Relaxed surfaces of Mo (Im-3m)

Miller indices refer to the conventional cell with roughly a = 3.1 Å. A slab's termination, or an adsorbate's site, needn't be the most stable one. Unless it was free, the lattice is the bulk crystal's, which may come from another functional.

A (310) slab (Mo16), relaxed in r2SCAN:
16
Lattice="3.1509 0 0 -1.5755 4.982 0 0 0 29.5261" pbc="T T F"
Mo 1.576 4.878 7.506
Mo 0 3.044 8.296
Mo 1.576 1 9.256
Mo 1.577 3.973 10.301
Mo 0 1.978 11.264
Mo 0.001 4.98 12.279
Mo 1.576 2.991 13.272
Mo 0 0.996 14.26
Mo 0 3.986 15.266
Mo 1.575 1.991 16.254
Mo -0.001 0.002 17.247
Mo 0 3.004 18.262
Mo 1.574 1.009 19.225
Mo 1.575 3.982 20.27
Mo 0 1.938 21.23
Mo 1.574 0.104 22.02

A (111) slab (Mo17), relaxed in r2SCAN:
17
Lattice="4.4561 0 0 2.228 3.8591 0 0 0 29.1335" pbc="T T F"
Mo 0 0 7.571
Mo 2.228 1.286 8.285
Mo 4.456 2.573 8.996
Mo 0 0 10.017
Mo 2.228 1.286 10.898
Mo 4.456 2.573 11.85
Mo 0 0 12.762
Mo 2.228 1.286 13.674
Mo 4.456 2.573 14.567
Mo 0 0 15.459
Mo 2.228 1.286 16.371
Mo 4.456 2.573 17.284
Mo 0 0 18.235
Mo 2.228 1.286 19.117
Mo 4.456 2.573 20.138
Mo 0 0 20.848
Mo 2.228 1.286 21.562
